Relaxed structures: P4/nmm BaHI(001) on I-42d CuInS2(110)

6 cells of BaHI(001) on 3 of CuInS2(110), with [110] along [1-11]; the film is strained by +1.7% and −4.5% in the plane and +2.5% along its normal. The learned potential PET-MAD placed the film on the substrate, for up to three pairs of terminations. DFT then relaxed up to 6 Å on each side of the interface, with the rest of the substrate held and the rest of the film rigid, and the same atoms of each slab alone.

The interface (36 Ba, 36 Cu, 36 H, 36 I, 36 In and 72 S atoms), relaxed in r2SCAN+rVV10:
252
Lattice="6.7768 0 0 -0.1764 19.1043 0 0 0 60.48" pbc="T T F"
S 1.046 3.769 7.42
S 5.505 10.137 7.42
S 3.187 16.505 7.42
S 5.702 0.843 7.544
S 3.384 7.211 7.544
S 1.066 13.579 7.544
Cu 5.923 2.984 8.22
In 1.35 5.997 8.152
Cu 3.605 9.352 8.22
In 5.809 12.365 8.152
Cu 1.288 15.72 8.22
In 3.491 18.733 8.152
Cu 2.058 3.312 9.402
Cu 6.517 9.68 9.402
Cu 4.199 16.048 9.402
S 4.342 3.916 9.489
S 2.024 10.284 9.489
S 6.483 16.652 9.489
In 0.067 0.03 9.569
In 4.526 6.399 9.569
In 2.209 12.767 9.569
S 2.329 0.976 9.709
S 0.012 7.344 9.709
S 4.471 13.712 9.709
S 1.138 4.064 11.395
S 5.597 10.432 11.395
S 3.279 16.8 11.395
Cu 3.407 -0.001 11.504
In 5.593 3.179 11.504
Cu 1.089 6.367 11.504
In 3.276 9.547 11.504
Cu 5.548 12.735 11.504
In 0.958 15.915 11.504
S 5.591 0.704 11.629
S 3.273 7.072 11.629
S 0.955 13.44 11.629
S 2.187 0.704 13.341
S 6.646 7.072 13.341
S 4.328 13.44 13.341
Cu 0 0 13.454
In 2.229 3.184 13.454
Cu 4.459 6.368 13.454
In -0.088 9.552 13.454
Cu 2.141 12.736 13.454
In 4.371 15.92 13.454
S 4.546 4.072 13.566
S 2.228 10.441 13.566
S -0.09 16.809 13.566
S 5.705 0.888 15.284
S 3.387 7.256 15.284
S 1.069 13.625 15.284
In 3.388 0 15.397
Cu 5.618 3.184 15.397
In 1.071 6.368 15.397
Cu 3.3 9.552 15.397
In 5.53 12.736 15.397
Cu 0.983 15.92 15.397
S 1.028 3.888 15.51
S 5.487 10.256 15.51
S 3.169 16.624 15.51
S 4.416 3.888 17.228
S 2.099 10.256 17.228
S 6.558 16.624 17.228
In 0 0 17.341
Cu 2.229 3.184 17.341
In 4.459 6.368 17.341
Cu -0.088 9.552 17.341
In 2.141 12.736 17.341
Cu 4.371 15.92 17.341
S 2.316 0.888 17.453
S -0.001 7.256 17.453
S 4.458 13.625 17.453
S 1.157 4.072 19.171
S 5.617 10.441 19.171
S 3.299 16.809 19.171
Cu 3.388 0 19.284
In 5.618 3.184 19.284
Cu 1.071 6.368 19.284
In 3.3 9.552 19.284
Cu 5.53 12.736 19.284
In 0.983 15.92 19.284
S 5.575 0.704 19.397
S 3.257 7.072 19.397
S 0.94 13.44 19.397
S 2.187 0.704 21.115
S 6.646 7.072 21.115
S 4.328 13.44 21.115
Cu 0 0 21.228
In 2.229 3.184 21.228
Cu 4.459 6.368 21.228
In -0.088 9.552 21.228
Cu 2.141 12.736 21.228
In 4.371 15.92 21.228
S 4.546 4.072 21.34
S 2.228 10.441 21.34
S -0.09 16.809 21.34
S 5.705 0.888 23.058
S 3.387 7.256 23.058
S 1.069 13.625 23.058
In 3.388 0 23.171
Cu 5.618 3.184 23.171
In 1.071 6.368 23.171
Cu 3.3 9.552 23.171
In 5.53 12.736 23.171
Cu 0.983 15.92 23.171
S 1.028 3.888 23.284
S 5.487 10.256 23.284
S 3.169 16.624 23.284
S 2.072 10.281 24.926
S 4.482 3.839 25.025
S 6.519 16.63 25.012
In 6.771 0 25.123
Cu 2.279 3.143 25.072
In 4.491 6.307 25.065
Cu 6.684 9.552 25.126
S 0.015 7.248 25.218
In 2.076 12.766 25.153
S 4.388 13.654 25.2
Cu 4.315 15.961 25.169
S 2.331 0.853 25.273
In 3.367 9.522 26.898
S 5.578 10.574 26.863
S 1.315 4.059 26.953
S 3.186 16.874 26.959
In 5.789 3.165 27.058
Cu 1.091 6.359 27.073
S 3.308 7.05 27.115
S 0.704 13.521 27.102
S 5.559 0.695 27.19
Cu 5.256 12.867 27.188
In 0.869 16 27.151
Cu 3.297 0.083 27.289
In 0.191 9.166 28.282
Cu 2.276 12.582 28.31
Cu 4.887 6.152 28.397
Cu 0.085 18.973 28.679
In 2.55 2.969 28.814
S 2.192 10.417 28.847
In 4.303 15.719 28.83
S 0.082 6.927 29.002
S 4.76 4.033 29.116
S 4.158 13.344 29.09
S 6.497 16.794 29.217
S 2.274 0.619 29.262
I 2.767 16.512 31.375
I 5.864 0.766 31.604
I 2.151 4.058 31.628
I 6.079 13.38 32.015
I 5.693 7.158 32.205
I 2.49 10.242 32.229
Ba 2.52 0.705 32.832
Ba 5.908 16.643 33.032
Ba 5.765 3.894 33.151
Ba 2.566 13.466 33.245
Ba 2.398 7.095 33.419
Ba 5.866 10.292 33.5
H 0.788 18.233 34.346
H 0.808 2.285 34.402
H 4.096 2.269 34.398
H 4.078 18.219 34.357
H 0.869 15.17 34.473
H 4.199 15.155 34.489
H 0.737 5.38 34.569
H 4.069 5.374 34.57
H 0.755 8.659 34.725
H 4.126 8.668 34.737
H 0.832 11.922 34.681
H 4.182 11.937 34.669
Ba 5.92 0.706 35.778
Ba 2.448 3.845 35.943
Ba 5.823 7.054 35.934
Ba 5.894 13.512 35.888
Ba 2.464 16.68 35.914
Ba 2.47 10.294 35.974
I 2.548 0.721 37.248
I 5.907 3.905 37.248
I 2.489 7.09 37.248
I 5.848 10.274 37.248
I 2.431 13.458 37.248
I 5.79 16.642 37.248
I 5.936 0.722 39.712
I 2.518 3.906 39.712
I 5.877 7.09 39.712
I 2.46 10.274 39.712
I 5.819 13.458 39.712
I 2.401 16.642 39.712
Ba 2.547 0.722 41.063
Ba 5.906 3.906 41.063
Ba 2.488 7.09 41.063
Ba 5.847 10.274 41.063
Ba 2.429 13.458 41.063
Ba 5.788 16.642 41.063
H 0.84 2.315 42.426
H 4.225 2.316 42.425
H 0.807 5.5 42.425
H 4.199 5.499 42.426
H 0.781 8.683 42.426
H 4.166 8.684 42.425
H 0.749 11.868 42.425
H 4.14 11.867 42.426
H 0.722 15.051 42.426
H 4.107 15.052 42.425
H 0.69 18.236 42.425
H 4.081 18.235 42.426
Ba 5.935 0.723 43.79
Ba 2.518 3.907 43.79
Ba 5.877 7.091 43.79
Ba 2.459 10.275 43.79
Ba 5.818 13.459 43.79
Ba 2.4 16.643 43.79
I 2.548 0.721 45.14
I 5.907 3.905 45.14
I 2.489 7.09 45.14
I 5.848 10.274 45.14
I 2.431 13.458 45.14
I 5.79 16.642 45.14
I 5.936 0.722 47.604
I 2.518 3.906 47.604
I 5.877 7.09 47.604
I 2.46 10.274 47.604
I 5.819 13.458 47.604
I 2.401 16.642 47.604
Ba 2.538 0.723 48.923
Ba 5.897 3.907 48.923
Ba 2.48 7.091 48.923
Ba 5.839 10.275 48.923
Ba 2.421 13.46 48.923
Ba 5.78 16.644 48.923
H 0.833 2.313 50.282
H 4.22 2.318 50.282
H 0.802 5.502 50.282
H 4.192 5.497 50.282
H 0.774 8.681 50.282
H 4.161 8.686 50.282
H 0.744 11.87 50.282
H 4.133 11.865 50.282
H 0.715 15.049 50.282
H 4.103 15.054 50.282
H 0.685 18.238 50.282
H 4.074 18.233 50.282
Ba 5.932 0.727 51.616
Ba 2.514 3.91 51.616
Ba 5.873 7.095 51.616
Ba 2.456 10.279 51.616
Ba 5.815 13.463 51.616
Ba 2.397 16.647 51.616
I 2.547 0.724 53.087
I 5.906 3.909 53.087
I 2.488 7.093 53.087
I 5.847 10.277 53.087
I 2.429 13.461 53.087
I 5.788 16.645 53.087

The strained slab of P4/nmm BaHI(001) alone (36 Ba, 36 H and 36 I atoms), relaxed in r2SCAN+rVV10:
108
Lattice="6.7768 0 0 -0.1764 19.1043 0 0 0 34.56" pbc="T T F"
I 5.935 0.719 6.638
I 2.517 3.902 6.644
I 5.875 7.086 6.637
I 2.458 10.27 6.635
I 5.817 13.454 6.636
I 2.4 16.639 6.635
Ba 2.546 0.717 8.073
Ba 5.904 3.902 8.073
Ba 2.487 7.088 8.072
Ba 5.846 10.27 8.069
Ba 2.428 13.454 8.068
Ba 5.786 16.639 8.069
H 0.837 2.309 9.416
H 4.226 2.308 9.418
H 0.807 5.494 9.418
H 4.197 5.495 9.416
H 0.778 8.678 9.414
H 4.167 8.678 9.417
H 0.75 11.861 9.416
H 4.137 11.863 9.413
H 0.72 15.047 9.414
H 4.108 15.045 9.416
H 0.69 18.228 9.417
H 4.078 18.229 9.415
Ba 5.935 0.717 10.761
Ba 2.517 3.901 10.756
Ba 5.876 7.085 10.761
Ba 2.459 10.27 10.76
Ba 5.818 13.454 10.758
Ba 2.399 16.637 10.761
I 2.549 0.717 12.099
I 5.908 3.901 12.099
I 2.49 7.085 12.099
I 5.849 10.269 12.099
I 2.431 13.453 12.099
I 5.79 16.637 12.099
I 5.937 0.717 14.563
I 2.519 3.901 14.563
I 5.878 7.085 14.563
I 2.46 10.269 14.563
I 5.819 13.453 14.563
I 2.402 16.637 14.563
Ba 2.547 0.717 15.914
Ba 5.906 3.901 15.914
Ba 2.489 7.085 15.914
Ba 5.848 10.269 15.914
Ba 2.43 13.453 15.914
Ba 5.789 16.637 15.914
H 0.84 2.31 17.278
H 4.226 2.311 17.277
H 0.808 5.495 17.277
H 4.199 5.494 17.278
H 0.782 8.678 17.278
H 4.167 8.68 17.277
H 0.749 11.864 17.277
H 4.141 11.862 17.278
H 0.723 15.046 17.278
H 4.108 15.048 17.277
H 0.69 18.232 17.277
H 4.082 18.23 17.278
Ba 5.936 0.718 18.641
Ba 2.518 3.902 18.641
Ba 5.877 7.086 18.641
Ba 2.459 10.27 18.641
Ba 5.819 13.454 18.641
Ba 2.401 16.638 18.641
I 2.549 0.717 19.991
I 5.908 3.901 19.991
I 2.49 7.085 19.991
I 5.849 10.269 19.991
I 2.431 13.453 19.991
I 5.79 16.637 19.991
I 5.937 0.717 22.456
I 2.519 3.901 22.456
I 5.878 7.085 22.456
I 2.46 10.269 22.456
I 5.819 13.453 22.456
I 2.402 16.637 22.456
Ba 2.539 0.719 23.775
Ba 5.898 3.903 23.775
Ba 2.48 7.087 23.775
Ba 5.839 10.271 23.775
Ba 2.422 13.455 23.775
Ba 5.781 16.639 23.775
H 0.834 2.308 25.133
H 4.221 2.313 25.134
H 0.803 5.497 25.134
H 4.193 5.492 25.133
H 0.775 8.676 25.133
H 4.162 8.681 25.134
H 0.744 11.865 25.134
H 4.134 11.86 25.133
H 0.716 15.044 25.133
H 4.103 15.05 25.134
H 0.686 18.233 25.134
H 4.075 18.228 25.133
Ba 5.933 0.722 26.468
Ba 2.515 3.906 26.468
Ba 5.874 7.09 26.468
Ba 2.456 10.274 26.468
Ba 5.815 13.458 26.468
Ba 2.397 16.642 26.468
I 2.548 0.72 27.938
I 5.907 3.904 27.938
I 2.489 7.088 27.938
I 5.848 10.272 27.938
I 2.43 13.456 27.938
I 5.789 16.64 27.938
